Relaxed structures from a DFT study of the Si vacancy at the 90° Shockley partial in Si (Fd-3m)

They can include metastable forms and reference structures, such as a clean host or a free molecule. Learned potentials proposed many of the starting structures, and made any amorphous part.

The defect in the dipole's cell (Si575, charge -1, net moment 1 μB), relaxed in r2SCAN:
575
Lattice="18.8433 -18.9121 -0.0004 21.0148 18.9121 -0.0003 0 0 15.3992" pbc="T T T"
Si 16.454 -12.989 0.042
Si 23.083 -12.993 0.045
Si 18.67 -12.203 0.038
Si 25.256 -12.155 0.039
Si 11.94 -9.833 0.027
Si 7.473 -6.659 0.048
Si 9.704 -5.788 0.044
Si 29.51 -3.562 0.047
Si 30.789 3.441 0.041
Si 30.745 5.835 0.031
Si 32.968 6.687 0.04
Si 26.264 9.033 0.001
Si 28.497 9.852 0.028
Si 15.144 12.187 0.034
Si 21.748 12.205 0.035
Si 17.323 13.007 0.037
Si 23.964 12.99 0.045
Si 21.005 -16.155 0.097
Si 16.548 -15.35 0.081
Si 9.694 -3.371 0.066
Si 5.059 -2.752 0.105
Si 31.667 -2.776 0.086
Si 35.35 2.762 0.09
Si 8.65 2.896 0.128
Si 4.339 3.566 0.1
Si 17.216 15.361 0.088
Si 23.862 15.352 0.087
Si 19.397 16.161 0.092
Si 37.912 -0.395 0.18
Si 2.469 0.398 0.186
Si 35.644 0.401 0.233
Si 31.05 -0.481 0.261
Si 4.73 -0.396 0.256
Si 9.092 0.617 0.532
Si 11.365 0.629 1.423
Si 15.76 -0.393 1.691
Si 22.48 -0.401 1.745
Si 24.778 0.351 1.695
Si 13.152 -3.471 1.823
Si 19.911 -3.543 1.829
Si 15.455 -2.738 1.82
Si 22.15 -2.744 1.825
Si 18.028 0.393 1.752
Si 18.301 2.743 1.815
Si 25.03 2.703 1.816
Si 11.78 2.911 1.784
Si 27.342 3.405 1.828
Si 20.542 3.541 1.826
Si 13.995 3.601 1.802
Si 14.052 5.942 1.843
Si 15.294 -9.839 1.926
Si 21.945 -9.85 1.921
Si 28.515 -9.794 1.87
Si 17.525 -9.056 1.917
Si 24.139 -9.04 1.915
Si 30.702 -6.753 1.859
Si 17.561 -6.691 1.876
Si 24.162 -6.698 1.883
Si 13.086 -5.852 1.878
Si 19.794 -5.903 1.87
Si 26.365 -5.926 1.872
Si 32.872 -5.926 1.94
Si 26.469 -3.594 1.869
Si 27.365 5.805 1.879
Si 20.64 5.901 1.865
Si 16.259 6.709 1.864
Si 22.877 6.685 1.875
Si 9.685 6.802 1.863
Si 16.273 9.055 1.902
Si 22.902 9.051 1.914
Si 11.89 9.837 1.864
Si 25.134 9.833 1.926
Si 18.472 9.855 1.913
Si 17.687 -16.145 2.013
Si 19.886 -15.354 2.013
Si 13.087 -13.016 1.973
Si 19.783 -12.999 1.968
Si 15.314 -12.211 1.962
Si 21.981 -12.204 1.964
Si 10.815 -9.025 1.955
Si 10.827 -6.62 1.958
Si 6.315 -5.89 1.978
Si 32.786 -3.579 1.99
Si 6.24 -3.517 2.017
Si 8.462 -2.65 2.027
Si 34.938 -2.747 2.008
Si 28.547 -2.562 1.985
Si 31.945 2.677 2.007
Si 5.438 2.766 2.035
Si 34.172 3.523 2.005
Si 7.568 3.659 2.041
Si 7.508 5.991 1.97
Si 29.604 6.624 1.952
Si 29.611 9.029 1.954
Si 18.427 12.211 1.954
Si 25.104 12.207 1.963
Si 20.629 12.999 1.964
Si 20.518 15.356 2.007
Si 22.718 16.146 2.018
Si 1.393 -0.405 2.103
Si 34.454 -0.418 2.116
Si 38.994 0.405 2.093
Si 32.088 0.305 2.234
Si 5.801 0.418 2.205
Si 8.084 -0.312 2.391
Si 28 0.016 3.258
Si 12.383 -0.303 3.418
Si 14.68 0.409 3.59
Si 29.597 -3.722 3.74
Si 25.372 -2.783 3.749
Si 12.027 -2.644 3.74
Si 25.715 -0.457 3.657
Si 19.112 -0.401 3.681
Si 21.379 0.397 3.677
Si 28.408 2.47 3.722
Si 21.636 2.749 3.744
Si 15.006 2.753 3.718
Si 17.231 3.539 3.742
Si 23.906 3.52 3.74
Si 10.778 3.759 3.735
Si 18.631 -9.851 3.847
Si 25.223 -9.83 3.843
Si 20.844 -9.061 3.84
Si 27.42 -9.056 3.803
Si 14.166 -9.05 3.846
Si 14.198 -6.667 3.807
Si 20.871 -6.706 3.803
Si 27.419 -6.739 3.791
Si 29.626 -6.03 3.784
Si 16.453 -5.901 3.796
Si 23.079 -5.909 3.799
Si 23.169 -3.561 3.768
Si 16.558 -3.537 3.751
Si 18.823 -2.751 3.75
Si 17.328 5.897 3.782
Si 23.987 5.887 3.791
Si 10.781 6.065 3.775
Si 26.243 6.648 3.799
Si 19.545 6.695 3.793
Si 12.997 6.753 3.771
Si 26.261 9.036 3.843
Si 12.991 9.077 3.789
Si 19.569 9.055 3.832
Si 21.786 9.843 3.842
Si 15.185 9.859 3.823
Si 21.003 -16.157 3.945
Si 16.543 -15.357 3.93
Si 16.449 -12.996 3.891
Si 23.081 -12.997 3.895
Si 18.664 -12.211 3.887
Si 25.254 -12.163 3.889
Si 11.927 -9.854 3.878
Si 7.472 -6.659 3.898
Si 9.703 -5.788 3.894
Si 9.694 -3.371 3.916
Si 35.344 2.756 3.936
Si 30.694 3.353 3.896
Si 4.337 3.563 3.949
Si 30.709 5.774 3.887
Si 32.94 6.656 3.893
Si 28.494 9.853 3.877
Si 15.138 12.2 3.858
Si 21.747 12.205 3.882
Si 17.32 13.01 3.879
Si 23.964 12.99 3.892
Si 17.209 15.364 3.924
Si 23.862 15.352 3.934
Si 19.391 16.16 3.932
Si 31.731 -2.87 3.962
Si 5.059 -2.752 3.953
Si 37.873 -0.399 3.994
Si 2.47 0.397 4.032
Si 35.582 0.387 4.024
Si 8.652 2.895 3.978
Si 4.731 -0.396 4.104
Si 31.239 -0.596 4.317
Si 9.094 0.616 4.383
Si 28.988 -0.644 5.236
Si 11.369 0.629 5.274
Si 15.759 -0.392 5.541
Si 22.406 -0.392 5.624
Si 18.027 0.394 5.602
Si 24.657 0.387 5.576
Si 11.783 2.911 5.634
Si 27.302 3.434 5.631
Si 28.519 -9.803 5.722
Si 30.724 -6.777 5.713
Si 17.555 -6.694 5.728
Si 24.157 -6.705 5.726
Si 13.084 -5.853 5.727
Si 19.787 -5.904 5.723
Si 26.361 -5.935 5.709
Si 26.424 -3.6 5.67
Si 13.152 -3.472 5.673
Si 19.893 -3.544 5.689
Si 28.642 -2.917 5.68
Si 15.454 -2.738 5.67
Si 22.124 -2.742 5.685
Si 18.3 2.745 5.664
Si 24.991 2.73 5.672
Si 20.541 3.542 5.673
Si 13.998 3.601 5.652
Si 27.343 5.824 5.718
Si 14.054 5.942 5.691
Si 20.639 5.902 5.714
Si 16.261 6.71 5.71
Si 22.875 6.685 5.72
Si 9.688 6.795 5.714
Si 16.273 9.058 5.744
Si 11.899 9.818 5.719
Si 13.088 -13.019 5.82
Si 19.782 -13.001 5.817
Si 15.314 -12.212 5.81
Si 21.979 -12.206 5.813
Si 21.942 -9.852 5.77
Si 15.292 -9.84 5.776
Si 17.522 -9.057 5.767
Si 10.811 -9.028 5.803
Si 24.138 -9.047 5.764
Si 10.825 -6.622 5.806
Si 32.902 -5.971 5.804
Si 6.313 -5.89 5.827
Si 31.95 2.66 5.846
Si 7.508 5.988 5.82
Si 29.592 6.619 5.796
Si 29.607 9.026 5.802
Si 22.9 9.051 5.762
Si 25.132 9.835 5.772
Si 18.473 9.854 5.76
Si 18.427 12.21 5.798
Si 25.102 12.208 5.811
Si 20.628 12.998 5.81
Si 17.686 -16.148 5.86
Si 19.885 -15.357 5.861
Si 32.837 -3.64 5.86
Si 6.239 -3.517 5.866
Si 34.968 -2.757 5.869
Si 8.462 -2.65 5.877
Si 1.379 -0.408 5.937
Si 38.973 0.399 5.917
Si 5.438 2.764 5.884
Si 34.171 3.522 5.85
Si 7.568 3.656 5.89
Si 20.517 15.356 5.851
Si 22.717 16.145 5.863
Si 34.583 -0.411 6.013
Si 5.801 0.417 6.054
Si 8.084 -0.313 6.24
Si 32.301 0.318 6.162
Si 28.033 0.302 7.239
Si 12.389 -0.302 7.272
Si 14.689 0.411 7.448
Si 19.087 -0.4 7.546
Si 25.749 -0.407 7.465
Si 27.419 -9.057 7.649
Si 27.419 -6.739 7.634
Si 29.638 -6.062 7.639
Si 16.45 -5.901 7.648
Si 23.095 -5.892 7.645
Si 29.643 -3.762 7.619
Si 16.551 -3.538 7.605
Si 23.2 -3.537 7.608
Si 18.81 -2.751 7.608
Si 25.423 -2.751 7.586
Si 12.029 -2.643 7.591
Si 21.339 0.405 7.553
Si 28.398 2.642 7.574
Si 15.008 2.758 7.572
Si 21.622 2.755 7.601
Si 17.234 3.541 7.596
Si 23.886 3.537 7.599
Si 10.777 3.757 7.586
Si 17.327 5.901 7.634
Si 23.978 5.9 7.645
Si 10.782 6.061 7.627
Si 13 6.745 7.625
Si 19.547 6.693 7.647
Si 26.233 6.663 7.646
Si 12.998 9.065 7.646
Si 16.455 -12.991 7.74
Si 23.081 -12.998 7.744
Si 18.669 -12.205 7.736
Si 25.254 -12.165 7.739
Si 11.928 -9.85 7.726
Si 18.637 -9.844 7.697
Si 25.223 -9.832 7.692
Si 20.851 -9.052 7.69
Si 14.167 -9.048 7.696
Si 7.472 -6.657 7.747
Si 14.196 -6.667 7.658
Si 20.882 -6.694 7.652
Si 9.704 -5.787 7.743
Si 30.727 3.376 7.742
Si 30.717 5.792 7.732
Si 32.947 6.663 7.74
Si 26.256 9.046 7.694
Si 19.568 9.054 7.684
Si 15.196 9.837 7.68
Si 21.786 9.839 7.695
Si 28.493 9.855 7.725
Si 15.161 12.169 7.72
Si 21.744 12.203 7.733
Si 17.334 13.001 7.733
Si 23.962 12.987 7.743
Si 21.002 -16.158 7.793
Si 16.552 -15.351 7.778
Si 9.695 -3.37 7.766
Si 31.77 -2.892 7.807
Si 5.055 -2.753 7.802
Si 35.355 2.759 7.784
Si 8.65 2.894 7.828
Si 4.337 3.561 7.798
Si 23.858 15.35 7.785
Si 17.233 15.354 7.78
Si 19.41 16.158 7.787
Si 4.723 -0.397 7.949
Si 37.931 -0.396 7.864
Si 2.46 0.394 7.873
Si 35.676 0.401 7.908
Si 31.322 -0.61 8.165
Si 9.092 0.616 8.232
Si 29.065 -0.623 9.083
Si 11.366 0.628 9.124
Si 15.766 -0.392 9.404
Si 24.692 0.399 9.419
Si 26.437 -3.591 9.516
Si 13.153 -3.47 9.526
Si 19.905 -3.541 9.535
Si 28.65 -2.895 9.514
Si 15.456 -2.737 9.526
Si 22.141 -2.738 9.529
Si 22.432 -0.389 9.467
Si 18.037 0.394 9.477
Si 18.302 2.746 9.522
Si 24.989 2.744 9.522
Si 11.781 2.911 9.486
Si 20.544 3.54 9.538
Si 27.286 3.483 9.51
Si 13.995 3.605 9.507
Si 15.295 -9.836 9.625
Si 21.947 -9.847 9.619
Si 28.519 -9.801 9.572
Si 17.527 -9.054 9.616
Si 24.142 -9.041 9.612
Si 30.732 -6.788 9.575
Si 17.56 -6.69 9.577
Si 24.164 -6.697 9.573
Si 13.086 -5.851 9.578
Si 19.793 -5.9 9.572
Si 26.37 -5.928 9.554
Si 14.051 5.948 9.552
Si 20.64 5.901 9.571
Si 27.343 5.86 9.57
Si 29.599 6.631 9.645
Si 16.261 6.709 9.567
Si 22.877 6.683 9.583
Si 9.686 6.795 9.564
Si 22.9 9.049 9.618
Si 16.274 9.054 9.607
Si 11.901 9.81 9.575
Si 25.133 9.831 9.63
Si 18.474 9.852 9.615
Si 17.694 -16.144 9.71
Si 19.891 -15.353 9.711
Si 13.094 -13.013 9.669
Si 19.786 -12.996 9.667
Si 15.32 -12.207 9.659
Si 21.984 -12.201 9.662
Si 10.814 -9.022 9.652
Si 10.827 -6.618 9.657
Si 32.913 -5.987 9.653
Si 6.312 -5.89 9.677
Si 32.861 -3.659 9.71
Si 6.237 -3.517 9.715
Si 34.985 -2.76 9.716
Si 8.46 -2.65 9.726
Si 31.965 2.664 9.696
Si 5.436 2.764 9.734
Si 34.184 3.528 9.698
Si 7.566 3.656 9.74
Si 7.508 5.987 9.67
Si 29.61 9.035 9.65
Si 18.429 12.207 9.657
Si 25.102 12.206 9.665
Si 20.63 12.996 9.666
Si 20.519 15.353 9.711
Si 22.719 16.144 9.719
Si 1.401 -0.406 9.798
Si 39.008 0.406 9.785
Si 34.623 -0.41 9.858
Si 5.793 0.416 9.902
Si 32.35 0.323 10.006
Si 8.079 -0.312 10.088
Si 12.381 -0.303 11.12
Si 28.07 0.332 11.062
Si 25.794 -0.399 11.309
Si 14.677 0.41 11.296
Si 25.436 -2.741 11.432
Si 12.025 -2.644 11.441
Si 19.138 -0.4 11.411
Si 21.42 0.394 11.435
Si 28.417 2.661 11.421
Si 15.005 2.754 11.422
Si 17.231 3.541 11.448
Si 10.776 3.76 11.436
Si 18.641 -9.84 11.546
Si 25.225 -9.826 11.541
Si 14.172 -9.043 11.546
Si 20.855 -9.048 11.539
Si 27.422 -9.049 11.498
Si 14.202 -6.662 11.507
Si 20.888 -6.689 11.5
Si 27.424 -6.73 11.483
Si 29.639 -6.039 11.487
Si 16.458 -5.897 11.498
Si 23.102 -5.886 11.493
Si 29.653 -3.735 11.47
Si 16.565 -3.533 11.456
Si 23.213 -3.529 11.455
Si 18.832 -2.748 11.461
Si 21.642 2.749 11.462
Si 23.91 3.518 11.475
Si 17.327 5.899 11.488
Si 23.989 5.886 11.507
Si 10.78 6.065 11.478
Si 26.245 6.648 11.519
Si 19.545 6.695 11.499
Si 12.994 6.76 11.485
Si 12.986 9.087 11.517
Si 19.569 9.055 11.537
Si 15.189 9.847 11.54
Si 21.787 9.842 11.548
Si 21.004 -16.155 11.646
Si 16.56 -15.347 11.627
Si 16.46 -12.986 11.59
Si 23.082 -12.995 11.594
Si 18.674 -12.201 11.586
Si 25.255 -12.161 11.588
Si 11.933 -9.843 11.575
Si 7.471 -6.656 11.596
Si 9.703 -5.786 11.593
Si 9.693 -3.37 11.615
Si 31.792 -2.896 11.64
Si 35.366 2.764 11.633
Si 30.741 3.392 11.587
Si 4.338 3.564 11.649
Si 30.725 5.805 11.579
Si 32.955 6.672 11.588
Si 26.261 9.036 11.553
Si 28.494 9.857 11.576
Si 15.148 12.182 11.59
Si 21.747 12.204 11.586
Si 17.327 13.003 11.59
Si 23.964 12.989 11.596
Si 17.22 15.354 11.645
Si 23.862 15.351 11.638
Si 19.401 16.157 11.645
Si 5.058 -2.752 11.655
Si 37.94 -0.394 11.717
Si 2.468 0.398 11.735
Si 8.649 2.896 11.678
Si 4.729 -0.396 11.806
Si 35.688 0.406 11.762
Si 31.373 -0.611 11.976
Si 9.088 0.617 12.082
Si 29.134 -0.596 12.873
Si 11.362 0.628 12.973
Si 15.76 -0.392 13.243
Si 18.028 0.394 13.31
Si 11.779 2.91 13.335
Si 28.516 -9.79 13.425
Si 17.569 -6.685 13.427
Si 24.169 -6.691 13.422
Si 13.086 -5.85 13.427
Si 19.804 -5.896 13.423
Si 26.373 -5.918 13.401
Si 26.445 -3.58 13.364
Si 13.152 -3.47 13.373
Si 19.927 -3.536 13.389
Si 28.65 -2.854 13.364
Si 15.455 -2.737 13.371
Si 22.173 -2.737 13.391
Si 22.547 -0.399 13.359
Si 24.884 0.356 13.358
Si 18.302 2.744 13.368
Si 25.035 2.716 13.396
Si 27.335 3.426 13.402
Si 20.543 3.541 13.384
Si 13.994 3.601 13.354
Si 27.367 5.823 13.443
Si 14.052 5.941 13.397
Si 20.641 5.902 13.419
Si 16.259 6.709 13.417
Si 22.878 6.684 13.432
Si 9.686 6.804 13.414
Si 11.883 9.862 13.442
Si 13.102 -13.003 13.518
Si 19.786 -12.995 13.518
Si 15.326 -12.2 13.509
Si 21.983 -12.2 13.513
Si 15.301 -9.83 13.475
Si 21.949 -9.844 13.47
Si 10.817 -9.021 13.502
Si 17.532 -9.049 13.466
Si 24.144 -9.035 13.461
Si 30.693 -6.717 13.465
Si 10.828 -6.617 13.506
Si 32.888 -5.955 13.521
Si 6.314 -5.89 13.528
Si 31.982 2.685 13.536
Si 34.195 3.539 13.543
Si 7.508 5.993 13.52
Si 29.608 6.635 13.497
Si 29.612 9.037 13.499
Si 16.274 9.055 13.458
Si 22.902 9.05 13.467
Si 25.135 9.831 13.481
Si 18.473 9.854 13.466
Si 18.429 12.209 13.509
Si 25.104 12.206 13.515
Si 20.629 12.999 13.516
Si 17.69 -16.144 13.564
Si 19.888 -15.352 13.563
Si 32.804 -3.623 13.596
Si 6.239 -3.517 13.567
Si 34.95 -2.757 13.577
Si 8.461 -2.65 13.577
Si 38.995 0.406 13.648
Si 5.438 2.767 13.585
Si 7.568 3.66 13.59
Si 20.52 15.357 13.562
Si 22.719 16.147 13.57
Si 1.394 -0.404 13.655
Si 34.624 -0.404 13.705
Si 32.361 0.346 13.839
Si 5.799 0.419 13.755
Si 8.082 -0.312 13.94
Si 12.382 -0.303 14.968
Si 28.66 0.216 15.063
Si 14.679 0.408 15.142
Si 19.115 -0.401 15.236
Si 21.384 0.395 15.242
Si 27.42 -9.036 15.35
Si 27.412 -6.713 15.342
Si 16.458 -5.896 15.345
Si 23.112 -5.886 15.348
Si 16.561 -3.534 15.3
Si 23.244 -3.529 15.316
Si 25.486 -2.759 15.319
Si 18.825 -2.75 15.302
Si 12.027 -2.644 15.29
Si 26.095 -0.463 15.259
Si 28.535 2.605 15.307
Si 21.64 2.747 15.301
Si 15.005 2.753 15.269
Si 17.23 3.541 15.294
Si 23.91 3.52 15.312
Si 10.776 3.76 15.285
Si 17.327 5.899 15.335
Si 23.989 5.886 15.349
Si 10.779 6.065 15.326
Si 19.545 6.696 15.346
Si 12.995 6.752 15.324
Si 12.99 9.075 15.347
Si 18.641 -9.841 15.397
Si 25.225 -9.82 15.393
Si 14.176 -9.038 15.396
Si 20.856 -9.048 15.39
Si 14.203 -6.659 15.356
Si 20.895 -6.688 15.352
Si 29.585 -5.911 15.376
Si 26.247 6.643 15.366
Si 19.569 9.055 15.385
Si 21.787 9.843 15.395
Si 15.187 9.85 15.386
